Relaxed crystal structures

Sr7CaMnTi7O24 (R3m), relaxed in r2SCAN+U+rVV10:
{"group": "R3m", "cell": {"a": 10.973, "c": 13.442}, "sites": [["Sr", "3a", 0, 0, 0], ["Sr", "9b", 0.166, 0.834, 0.3314], ["Sr", "9b", 0.1676, 0.8324, 0.8325], ["Ca", "3a", 0, 0, 0.4921], ["Mn", "3a", 0, 0, 0.2494], ["Ti", "3a", 0, 0, 0.7474], ["Ti", "9b", 0.1661, 0.8339, 0.5815], ["Ti", "9b", 0.1671, 0.8329, 0.0821], ["O", "9b", 0.0821, 0.9179, 0.1677], ["O", "9b", 0.0832, 0.9168, 0.6655], ["O", "9b", 0.2496, 0.7504, 0.4993], ["O", "9b", 0.2524, 0.7476, 0.9996], ["O", "18c", 0.0006, 0.2512, 0.9994], ["O", "18c", 0.0856, 0.4185, 0.1657]]}

Na2Mn(SO4)2 (C2/c), relaxed in r2SCAN+U+rVV10:
{"group": "C2/c", "cell": {"a": 9.979, "b": 8.07, "c": 8.565, "beta": 116.22}, "sites": [["Na", "8f", 0.1361, 0.0542, 0.4376], ["Mn", "4e", 0, 0.5755, 0.25], ["S", "8f", 0.1908, 0.2854, 0.1888], ["O", "8f", 0.1127, 0.1248, 0.1399], ["O", "8f", 0.145, 0.3982, 0.0382], ["O", "8f", 0.1448, 0.238, 0.7315], ["O", "8f", 0.1544, 0.3634, 0.323]]}

Ca2Mn(PO4)2·2H2O (P-1), relaxed in r2SCAN+U+rVV10:
{"group": "P-1", "cell": {"a": 5.487, "b": 5.76, "c": 6.524, "alpha": 90.21, "beta": 102.47, "gamma": 108.73}, "sites": [["Ca", "2i", 0.3346, 0.6014, 0.2323], ["Mn", "1a", 0, 0, 0], ["H", "2i", 0.0809, 0.2803, 0.6559], ["H", "2i", 0.1913, 0.9314, 0.4373], ["P", "2i", 0.3503, 0.7526, 0.7667], ["O", "2i", 0.0685, 0.8444, 0.3024], ["O", "2i", 0.1182, 0.6914, 0.8806], ["O", "2i", 0.3027, 0.5422, 0.5984], ["O", "2i", 0.3847, 0.9979, 0.6714], ["O", "2i", 0.3986, 0.2475, 0.0673]]}

CuMnVO4 (Cmcm), relaxed in r2SCAN+U+rVV10:
{"group": "Cmcm", "cell": {"a": 5.794, "b": 8.684, "c": 6.357}, "sites": [["Cu", "4c", 0, 0.3215, 0.25], ["Mn", "4a", 0, 0, 0], ["V", "4c", 0, 0.6395, 0.25], ["O", "8f", 0, 0.2464, 0.531], ["O", "8g", 0.2453, 0.5196, 0.25]]}

KMnPO4·H2O (Pmn21), relaxed in r2SCAN+U+rVV10:
{"group": "Pmn2_1", "cell": {"a": 5.655, "b": 8.245, "c": 4.839}, "sites": [["K", "2a", 0, 0.0417, 0], ["Mn", "2a", 0, 0.4809, 0.114], ["H", "4b", 0.1372, 0.296, 0.5597], ["P", "2a", 0, 0.7227, 0.5478], ["O", "2a", 0, 0.2845, 0.4384], ["O", "2a", 0, 0.687, 0.8582], ["O", "2a", 0, 0.9039, 0.494], ["O", "4b", 0.2186, 0.6394, 0.4067]]}

KMnPO4·H2O (Pmn21), relaxed in r2SCAN+U:
{"group": "Pmn2_1", "cell": {"a": 5.687, "b": 8.326, "c": 4.864}, "sites": [["K", "2a", 0, 0.0399, 0], ["Mn", "2a", 0, 0.481, 0.111], ["H", "4b", 0.1363, 0.2977, 0.5564], ["P", "2a", 0, 0.7202, 0.546], ["O", "2a", 0, 0.2853, 0.4362], ["O", "2a", 0, 0.6845, 0.8548], ["O", "2a", 0, 0.8999, 0.4934], ["O", "4b", 0.2175, 0.6378, 0.4055]]}

Na3Mn(CO3)(PO4) (P21/m), relaxed in r2SCAN+U+rVV10:
{"group": "P2_1/m", "cell": {"a": 5.074, "b": 6.686, "c": 8.956, "beta": 90.48}, "sites": [["Na", "2e", 0.2391, 0.25, 0.4174], ["Na", "4f", 0.2465, 0.4995, 0.7568], ["Mn", "2e", 0.7764, 0.25, 0.8632], ["C", "2e", 0.7381, 0.25, 0.561], ["P", "2e", 0.3027, 0.25, 0.0905], ["O", "2e", 0.1811, 0.25, 0.9326], ["O", "2e", 0.5287, 0.25, 0.6418], ["O", "2e", 0.6068, 0.25, 0.0747], ["O", "2e", 0.7198, 0.25, 0.4178], ["O", "2e", 0.9662, 0.25, 0.6255], ["O", "4f", 0.2197, 0.0654, 0.1821]]}

MnCO3 (R-3c), relaxed in r2SCAN+U+rVV10:
{"group": "R-3c", "cell": {"a": 4.778, "c": 15.489}, "sites": [["Mn", "6b", 0, 0, 0], ["C", "6a", 0, 0, 0.25], ["O", "18e", 0.2691, 0, 0.25]]}

Ca3CoMnO6 (C2/c), relaxed in r2SCAN+U+rVV10:
{"group": "C2/c", "cell": {"a": 8.782, "b": 9.081, "c": 6.298, "beta": 92.57}, "sites": [["Ca", "4e", 0, 0.1113, 0.25], ["Ca", "8f", 0.1832, 0.4304, 0.3871], ["Co", "4e", 0, 0.7454, 0.25], ["Mn", "4c", 0.25, 0.25, 0], ["O", "8f", 0.0641, 0.351, 0.0439], ["O", "8f", 0.1308, 0.0841, 0.9154], ["O", "8f", 0.2332, 0.3145, 0.7133]]}

CaMnO3 (Pnma), relaxed in r2SCAN+U+rVV10:
{"group": "Pnma", "cell": {"a": 5.27, "b": 7.412, "c": 5.236}, "sites": [["Ca", "4c", 0.0387, 0.25, 0.4928], ["Mn", "4a", 0, 0, 0], ["O", "4c", 0.4883, 0.25, 0.5694], ["O", "8d", 0.2111, 0.5362, 0.7102]]}

CaTiO3 (Pnma), relaxed in r2SCAN+U+rVV10:
{"group": "Pnma", "cell": {"a": 5.444, "b": 7.612, "c": 5.352}, "sites": [["Ca", "4c", 0.0425, 0.25, 0.4911], ["Ti", "4a", 0, 0, 0], ["O", "4c", 0.4803, 0.25, 0.5783], ["O", "8d", 0.2092, 0.541, 0.7084]]}

Mg6MnO8 (Fm-3m), relaxed in r2SCAN+U+rVV10:
{"group": "Fm-3m", "cell": {"a": 8.347}, "sites": [["Mg", "24d", 0, 0.25, 0.25], ["Mn", "4a", 0, 0, 0], ["O", "8c", 0.25, 0.25, 0.25], ["O", "24e", 0.229, 0, 0]]}
